Relaxed point defects in ScGaO3 (P63cm)

Each is one defect in a periodic cell, named by the atoms that it adds and removes. Nearby atoms may have rearranged, and its site needn't be the most stable one. Unless it was free, the lattice is the bulk crystal's, which may come from another functional.

V in place of one Sc atom (Ga18O54Sc17V, charge +2), loosely relaxed in r2SCAN:
90
Lattice="8.579 4.9531 0 0 9.9061 0 0 0 11.5071" pbc="T T T"
Sc 0.014 6.62 0.412
Sc 5.7 6.604 0.414
Sc 2.862 11.536 0.414
Sc 5.72 3.302 0.456
Sc 2.859 8.255 0.46
V 8.57 8.254 0.57
O 1.732 3.433 1.181
O 4.578 4.954 1.203
O 1.97 6.448 1.194
O 7.823 6.683 1.184
O 4.871 8.387 1.191
O 7.598 9.694 1.183
O 1.739 9.925 1.193
O 4.857 11.394 1.202
O 7.722 13.367 1.204
O 2.851 1.703 2.821
O 5.768 6.579 2.822
O 2.861 8.253 2.844
O 8.537 11.52 2.822
O 8.576 8.252 2.904
O 5.719 13.204 2.855
Ga 4.769 4.941 3.131
Ga 1.892 6.598 3.12
Ga 4.779 8.241 3.118
Ga 1.91 9.92 3.119
Ga 4.77 11.559 3.13
Ga 7.619 13.206 3.131
Ga 1.891 3.289 3.206
Ga 7.621 6.616 3.207
Ga 7.641 9.898 3.209
O 2.842 4.924 3.392
O 8.565 4.976 3.394
O 5.749 9.901 3.392
O 4.921 4.959 5.018
O 1.82 6.737 5.007
O 4.694 8.111 5.006
O 2.066 9.914 5.006
O 4.681 11.687 5.018
O 7.555 13.067 5.019
O 1.816 3.163 5.071
O 7.551 6.748 5.07
O 7.79 9.896 5.072
Sc 2.861 4.958 5.768
Sc 0.005 9.899 5.769
Sc 5.713 9.903 5.767
Sc 0.002 6.605 6.205
Sc 5.717 6.602 6.203
Sc 2.86 8.254 6.171
Sc 2.861 11.553 6.205
Sc 5.719 13.206 6.187
Sc 0.001 3.299 6.253
O 0.89 1.49 6.982
O 3.747 3.435 6.991
O 6.82 4.942 6.992
O 1.123 4.976 6.981
O 3.742 6.475 6.975
O 0.88 8.38 6.973
O 6.568 8.388 6.979
O 3.961 9.906 6.973
O 6.59 11.432 6.993
O 0.002 3.302 8.587
O 2.849 1.655 8.711
O 5.718 3.302 8.738
O 0.002 6.592 8.713
O 5.729 6.612 8.716
O 2.86 8.255 8.675
Ga 0.944 1.674 8.899
Ga 3.807 3.306 8.912
Ga 0.938 4.933 8.899
Ga 6.679 4.955 8.912
Ga 3.815 6.615 8.888
Ga 0.962 8.248 8.886
Ga 6.699 8.25 8.896
Ga 3.803 9.901 8.886
Ga 6.671 11.55 8.912
O 2.84 4.971 9.228
O 0.025 9.913 9.229
O 5.714 9.878 9.23
O 0.942 1.917 10.825
O 3.848 3.176 10.84
O 0.725 4.805 10.826
O 6.544 4.98 10.838
O 3.904 6.746 10.806
O 1.031 8.104 10.805
O 6.921 8.133 10.824
O 3.644 9.913 10.804
O 6.761 11.651 10.838
Sc 2.854 4.976 11.482
Sc 0.02 9.899 11.483
Sc 5.702 9.891 11.481

V in place of one Sc atom (Ga18O54Sc17V, charge -2, atomic moments summing to 2 μB), relaxed in r2SCAN:
90
Lattice="8.579 4.9531 0 0 9.9061 0 0 0 11.5071" pbc="T T T"
Sc 0.002 0.021 0.006
Sc 2.838 4.943 0.005
Sc 5.738 9.892 0.006
V 0 3.301 0.275
Sc 2.859 8.254 0.437
Sc 2.831 1.665 0.464
Sc 5.719 3.302 0.455
Sc 0 6.57 0.463
Sc 5.748 6.619 0.464
O 1.969 3.455 1.224
O 4.604 4.95 1.222
O 1.991 6.466 1.224
O 7.728 6.469 1.225
O 4.842 8.396 1.224
O 1.745 9.899 1.224
O 7.458 9.882 1.225
O 4.848 11.419 1.223
O 7.704 13.346 1.223
O 2.854 1.65 2.9
O 0.001 6.596 2.901
O 5.723 6.606 2.9
O 2.86 8.253 2.909
O 5.719 13.207 2.907
O 0 3.302 3.118
Ga 1.889 3.305 3.128
Ga 4.769 4.956 3.141
Ga 1.904 6.608 3.148
Ga 7.639 6.616 3.128
Ga 4.764 8.248 3.148
Ga 1.912 9.903 3.148
Ga 7.629 9.887 3.128
Ga 4.76 11.556 3.142
Ga 7.629 13.2 3.142
O 2.86 4.959 3.453
O 0.007 9.9 3.453
O 5.712 9.9 3.454
O 4.933 4.952 5.048
O 4.681 11.699 5.048
O 7.542 13.061 5.049
O 1.866 3.155 5.058
O 1.819 6.748 5.052
O 7.52 6.709 5.058
O 4.682 8.102 5.052
O 2.079 9.906 5.052
O 7.772 9.942 5.06
Sc 2.863 4.949 5.747
Sc 8.577 4.951 5.746
Sc 5.72 9.908 5.747
Sc 0 3.3 6.146
Sc 2.864 1.654 6.21
Sc 5.718 3.302 6.202
Sc 5.72 6.595 6.21
Sc 2.858 8.254 6.207
Sc 8.572 11.558 6.21
O 0.869 1.514 6.955
O 3.744 3.449 6.974
O 1.113 4.948 6.956
O 6.835 4.937 6.973
O 3.723 6.462 6.969
O 0.875 8.403 6.969
O 6.597 8.394 6.955
O 3.98 9.898 6.969
O 6.577 11.424 6.974
O -0.001 3.301 8.633
O 5.715 6.594 8.621
O 2.859 8.253 8.644
O 2.871 11.557 8.62
O 8.573 11.566 8.62
O 5.718 3.3 8.663
Ga 0.959 1.653 8.883
Ga 3.816 3.297 8.905
Ga 6.666 4.95 8.904
Ga 0.948 4.954 8.883
Ga 3.814 6.602 8.905
Ga 6.673 8.249 8.883
Ga 0.951 8.255 8.905
Ga 3.813 9.905 8.905
Ga 6.675 11.562 8.905
O 2.864 4.945 9.185
O 8.571 4.952 9.184
O 5.724 9.911 9.184
O 1.085 1.753 10.766
O 3.89 3.156 10.806
O 0.798 5.014 10.766
O 6.51 4.956 10.804
O 3.894 6.746 10.799
O 1.037 8.112 10.799
O 6.697 8.089 10.767
O 3.65 9.902 10.799
O 6.758 11.695 10.805

V in place of one Sc atom (Ga18O54Sc17V, charge -1, atomic moments summing to 2.7 μB), loosely relaxed in r2SCAN:
90
Lattice="8.579 4.9531 0 0 9.9061 0 0 0 11.5071" pbc="T T T"
Sc 0.003 0.022 0.007
Sc 2.837 4.943 0.007
Sc 5.738 9.891 0.007
V 0 3.3 0.273
Sc 2.86 8.254 0.435
Sc 2.83 1.665 0.461
Sc 0 6.57 0.461
Sc 5.748 6.62 0.462
Sc 5.719 13.207 0.452
O 1.967 3.452 1.23
O 4.608 4.948 1.227
O 1.99 6.468 1.229
O 7.729 6.473 1.231
O 4.841 8.394 1.229
O 1.748 9.898 1.23
O 7.462 9.881 1.231
O 4.847 11.421 1.228
O 7.702 13.345 1.228
O 2.854 1.648 2.901
O 0.002 6.596 2.901
O 5.722 6.604 2.9
O 2.86 8.251 2.911
O 5.719 13.205 2.91
O -0.001 3.3 3.128
Ga 1.889 3.304 3.128
Ga 4.769 4.955 3.141
Ga 1.903 6.607 3.147
Ga 7.639 6.614 3.128
Ga 4.763 8.247 3.147
Ga 1.912 9.902 3.148
Ga 7.629 9.887 3.128
Ga 4.759 11.554 3.142
Ga 7.628 13.199 3.142
O 2.859 4.958 3.45
O 0.007 9.898 3.45
O 5.711 9.899 3.45
O 4.929 4.953 5.043
O 1.819 6.747 5.046
O 4.684 8.106 5.047
O 2.075 9.908 5.047
O 4.683 11.697 5.043
O 7.544 13.064 5.044
O 1.871 3.158 5.055
O 7.52 6.705 5.054
O 7.766 9.946 5.055
Sc 2.863 4.951 5.749
Sc 5.718 9.908 5.749
Sc 8.577 14.855 5.749
Sc 0 3.301 6.14
Sc 5.719 3.301 6.201
Sc 5.719 6.595 6.21
Sc 2.859 8.253 6.205
Sc 2.866 11.559 6.21
Sc 8.573 11.559 6.21
O 0.87 1.517 6.96
O 3.746 3.447 6.979
O 1.11 4.946 6.96
O 6.832 4.936 6.979
O 3.724 6.464 6.977
O 0.878 8.401 6.977
O 6.599 8.391 6.961
O 3.978 9.895 6.976
O 6.579 11.425 6.979
O 0.001 3.303 8.638
O 5.715 6.594 8.623
O 2.86 8.255 8.648
O 2.872 11.558 8.621
O 8.573 11.567 8.621
O 5.719 3.302 8.667
Ga 0.959 1.654 8.882
Ga 3.818 3.298 8.905
Ga 0.949 4.956 8.882
Ga 6.666 4.951 8.905
Ga 3.814 6.603 8.906
Ga 6.673 8.249 8.882
Ga 0.952 8.255 8.906
Ga 3.814 9.907 8.905
Ga 6.674 11.564 8.904
O 2.864 4.946 9.18
O 8.571 4.954 9.179
O 5.724 9.913 9.18
O 1.084 1.75 10.759
O 3.886 3.159 10.8
O 0.8 5.014 10.76
O 6.513 4.958 10.8
O 3.891 6.742 10.794
O 1.034 8.115 10.794
O 6.695 8.092 10.76
O 3.652 9.902 10.793
O 6.758 11.691 10.799

V in place of one Sc atom (Ga18O54Sc17V, charge +1, atomic moments summing to 0.9 μB), loosely relaxed in r2SCAN:
90
Lattice="8.579 4.9531 0 0 9.9061 0 0 0 11.5071" pbc="T T T"
Sc 0.008 0.004 0.019
Sc 2.85 4.957 0.019
Sc 5.72 9.894 0.017
V -0.001 3.301 0.25
Sc 2.853 1.656 0.476
Sc 5.719 3.301 0.458
Sc 5.727 6.604 0.475
Sc 2.86 8.253 0.451
Sc 8.578 11.549 0.474
O 1.742 3.428 1.212
O 4.588 4.941 1.221
O 1.973 6.451 1.205
O 7.817 6.68 1.211
O 4.866 8.387 1.205
O 7.6 9.698 1.21
O 1.741 9.923 1.204
O 4.863 11.406 1.22
O 7.705 13.366 1.222
O 2.863 1.685 2.844
O 5.748 6.579 2.844
O 8.545 11.54 2.844
O 2.861 8.253 2.855
O 5.719 13.205 2.882
Ga 1.89 6.603 3.137
Ga 4.775 8.238 3.137
Ga 1.915 9.918 3.136
Ga 1.876 3.302 3.158
Ga 4.766 4.945 3.153
Ga 7.642 6.628 3.158
Ga 7.641 9.877 3.158
Ga 4.77 11.557 3.153
Ga 7.62 13.209 3.154
O 0 3.3 3.298
O 0 0.011 3.411
O 2.848 4.945 3.41
O 5.731 9.897 3.41
O 4.918 4.952 5.042
O 1.816 6.748 5.025
O 4.686 8.104 5.025
O 2.076 9.91 5.025
O 4.689 11.687 5.042
O 7.549 13.075 5.043
O 1.929 3.158 5.071
O 7.49 6.654 5.071
O 7.738 9.997 5.071
Sc 2.868 4.954 5.766
Sc 5.713 9.91 5.766
Sc 8.577 14.849 5.766
Sc 0 3.301 6.051
Sc 5.717 6.59 6.219
Sc 2.86 8.253 6.192
Sc 2.871 11.56 6.219
Sc 8.569 11.564 6.219
Sc 5.719 13.207 6.21
O 0.874 1.522 6.946
O 1.103 4.948 6.946
O 6.602 8.385 6.945
O 3.763 3.443 7.016
O 6.821 4.924 7.017
O 3.727 6.473 6.996
O 0.885 8.393 6.995
O 3.968 9.894 6.995
O 6.573 11.441 7.017
O 0 3.301 8.609
O 2.846 1.651 8.689
O 0.005 6.591 8.69
O 5.727 6.614 8.69
O 2.86 8.254 8.701
O 5.718 3.301 8.774
Ga 0.94 1.668 8.851
Ga 3.806 3.302 8.928
Ga 0.945 4.933 8.851
Ga 6.675 4.956 8.928
Ga 3.815 6.609 8.911
Ga 0.957 8.249 8.91
Ga 6.694 8.256 8.85
Ga 3.807 9.904 8.911
Ga 6.674 11.551 8.929
O 0.022 0.017 9.235
O 2.834 4.963 9.234
O 5.723 9.877 9.235
O 0.968 1.898 10.788
O 3.843 3.168 10.847
O 0.73 4.842 10.787
O 6.54 4.989 10.847
O 3.912 6.734 10.82
O 1.017 8.103 10.82
O 6.881 8.113 10.787
O 3.65 9.925 10.82
O 6.771 11.65 10.848

V in place of one Sc atom (Ga42O126Sc41V, atomic moments summing to 1.9 μB), relaxed in r2SCAN:
210
Lattice="5.7193 0 -11.5071 2.8597 14.8592 0 14.2983 4.9531 0" pbc="T T T"
Sc 8.561 4.944 -11.505
Sc 14.303 4.957 -11.505
Sc 14.293 14.862 -11.505
Sc 8.557 1.663 -11.062
Sc 11.436 3.302 -11.062
Sc 11.435 6.601 -11.062
Sc 17.178 6.617 -11.062
Sc 8.577 8.253 -11.064
Sc 14.301 8.255 -11.063
Sc 20.018 11.533 -11.062
Sc 8.578 11.563 -11.065
Sc 14.303 11.555 -11.062
Sc 11.437 13.211 -11.064
Sc 17.158 13.206 -11.061
Sc 17.158 16.51 -11.061
Sc 20.018 18.163 -11.061
V 20.018 8.255 -11.011
O 7.665 3.444 -10.297
O 13.426 3.441 -10.286
O 10.316 4.947 -10.285
O 16.05 4.957 -10.288
O 7.702 6.463 -10.288
O 13.425 6.466 -10.287
O 19.167 6.499 -10.298
O 10.564 8.393 -10.287
O 16.288 8.393 -10.289
O 7.466 9.907 -10.288
O 13.186 9.905 -10.287
O 18.921 9.869 -10.296
O 10.564 11.42 -10.288
O 16.294 11.413 -10.285
O 13.424 13.346 -10.287
O 19.144 13.339 -10.288
O 7.705 13.358 -10.286
O 10.322 14.863 -10.289
O 16.042 14.86 -10.285
O 13.417 16.374 -10.288
O 19.144 16.369 -10.286
O 5.719 3.301 -8.672
O 8.575 1.658 -8.617
O 11.439 3.301 -8.611
O 5.712 6.596 -8.616
O 11.439 6.603 -8.612
O 17.166 6.603 -8.618
O 8.576 8.252 -8.611
O 14.303 8.254 -8.613
O 8.577 11.558 -8.612
O 14.299 11.557 -8.612
O 11.435 13.212 -8.612
O 17.156 13.21 -8.61
O 17.159 16.51 -8.61
O 20.017 18.159 -8.61
Ga 4.769 1.657 -8.372
Ga 7.619 3.301 -8.371
Ga 13.344 3.299 -8.364
Ga 10.489 4.952 -8.365
Ga 16.209 4.954 -8.367
Ga 7.619 6.604 -8.366
Ga 13.344 6.607 -8.365
Ga 10.482 8.252 -8.365
Ga 16.207 8.252 -8.367
Ga 7.629 9.905 -8.365
Ga 13.35 9.903 -8.365
Ga 19.067 9.898 -8.371
Ga 10.482 11.562 -8.365
Ga 16.203 11.562 -8.363
Ga 7.623 13.206 -8.365
Ga 13.341 13.205 -8.364
Ga 19.06 13.203 -8.368
Ga 10.485 14.864 -8.368
Ga 16.206 14.861 -8.364
Ga 13.341 16.512 -8.367
Ga 19.063 16.51 -8.364
O 8.577 4.95 -8.068
O 14.3 4.953 -8.065
O 11.439 9.907 -8.066
O 17.16 9.907 -8.068
O 8.576 14.862 -8.068
O 14.296 14.859 -8.064
O 20.017 14.855 -8.064
O 4.692 1.806 -6.474
O 7.53 3.162 -6.474
O 4.934 4.939 -6.474
O 10.646 4.953 -6.466
O 16.37 4.956 -6.468
O 7.544 6.743 -6.467
O 13.264 6.746 -6.464
O 10.403 8.115 -6.466
O 16.124 8.114 -6.467
O 7.79 9.906 -6.466
O 13.509 9.905 -6.465
O 10.405 11.698 -6.465
O 16.124 11.696 -6.465
O 7.546 13.071 -6.465
O 13.263 13.065 -6.465
O 18.983 13.063 -6.468
O 10.646 14.861 -6.468
O 16.365 14.859 -6.464
O 13.261 16.651 -6.467
O 18.984 16.651 -6.465
O 16.123 18.022 -6.464
Sc 8.578 4.952 -5.757
Sc 14.3 4.957 -5.754
Sc 5.72 9.905 -5.755
Sc 11.44 9.904 -5.753
Sc 17.156 9.904 -5.755
Sc 8.578 14.863 -5.756
Sc 14.296 14.857 -5.754
Sc 5.718 3.302 -5.298
Sc 11.438 3.303 -5.309
Sc 5.719 6.602 -5.311
Sc 11.44 6.608 -5.307
Sc 17.154 6.606 -5.31
Sc 8.58 8.255 -5.308
Sc 14.298 8.255 -5.301
Sc 8.58 11.558 -5.307
Sc 14.3 11.552 -5.305
Sc 5.72 13.21 -5.309
Sc 11.439 13.207 -5.308
Sc 17.157 13.206 -5.308
Sc 11.437 16.51 -5.311
Sc 17.158 16.511 -5.308
O 6.592 1.513 -4.532
O 3.729 3.44 -4.528
O 9.449 3.44 -4.535
O 6.833 4.953 -4.532
O 12.552 4.957 -4.53
O 3.735 6.461 -4.534
O 9.455 6.464 -4.532
O 15.175 6.463 -4.531
O 6.592 8.391 -4.535
O 12.308 8.394 -4.53
O 9.694 9.906 -4.532
O 15.415 9.908 -4.531
O 6.594 11.419 -4.535
O 12.312 11.417 -4.529
O 15.168 13.342 -4.531
O 9.451 13.351 -4.533
O 6.832 14.868 -4.534
O 12.549 14.86 -4.534
O 18.271 14.858 -4.535
O 15.169 16.372 -4.533
O 18.031 18.303 -4.533
O 5.717 3.303 -2.853
O 5.718 6.604 -2.858
O 8.577 8.254 -2.86
O 14.299 8.255 -2.884
O 8.583 11.556 -2.858
O 5.722 13.209 -2.861
O 11.44 13.207 -2.856
O 17.159 13.208 -2.86
O 11.44 16.512 -2.857
O 17.159 16.514 -2.859
O 14.3 18.164 -2.857
O 2.852 1.653 -2.845
O 11.444 6.612 -2.845
O 14.3 11.548 -2.845
Ga 3.809 3.301 -2.606
Ga 9.535 3.301 -2.61
Ga 6.67 4.956 -2.608
Ga 12.391 4.957 -2.608
Ga 3.813 6.607 -2.609
Ga 9.536 6.61 -2.61
Ga 15.248 6.62 -2.598
Ga 6.673 8.252 -2.612
Ga 12.409 8.251 -2.596
Ga 3.811 9.908 -2.612
Ga 9.531 9.901 -2.61
Ga 15.24 9.895 -2.596
Ga 6.677 11.559 -2.612
Ga 12.392 11.557 -2.607
Ga 9.534 13.206 -2.61
Ga 15.254 13.201 -2.61
Ga 6.667 14.861 -2.61
Ga 12.389 14.86 -2.611
Ga 9.535 16.513 -2.609
Ga 15.253 16.513 -2.611
Ga 18.115 18.165 -2.611
O 2.848 4.956 -2.303
O 8.581 4.956 -2.309
O 14.304 4.964 -2.304
O 5.72 9.906 -2.312
O 11.443 9.894 -2.303
O 8.577 14.86 -2.309
O 14.299 14.857 -2.311
O 1.005 1.839 -0.691
O 3.888 3.164 -0.708
O 6.511 4.954 -0.71
O 12.233 4.956 -0.709
O 3.892 6.741 -0.712
O 9.623 6.75 -0.713
O 6.753 8.113 -0.713
O 12.529 8.117 -0.69
O 3.65 9.907 -0.714
O 9.374 9.905 -0.712
O 15.064 9.857 -0.689
O 6.756 11.698 -0.714
O 12.473 11.693 -0.709
O 3.894 13.074 -0.714
O 9.613 13.068 -0.711
O 15.333 13.057 -0.713
O 6.502 14.864 -0.713
O 12.23 14.858 -0.712
O 9.613 16.651 -0.711
O 15.332 16.651 -0.713
O 12.474 18.022 -0.711
Sc 14.299 4.974 0
Sc 5.719 9.906 0
Sc 11.455 9.895 0.001
Sc 14.298 14.854 0.001
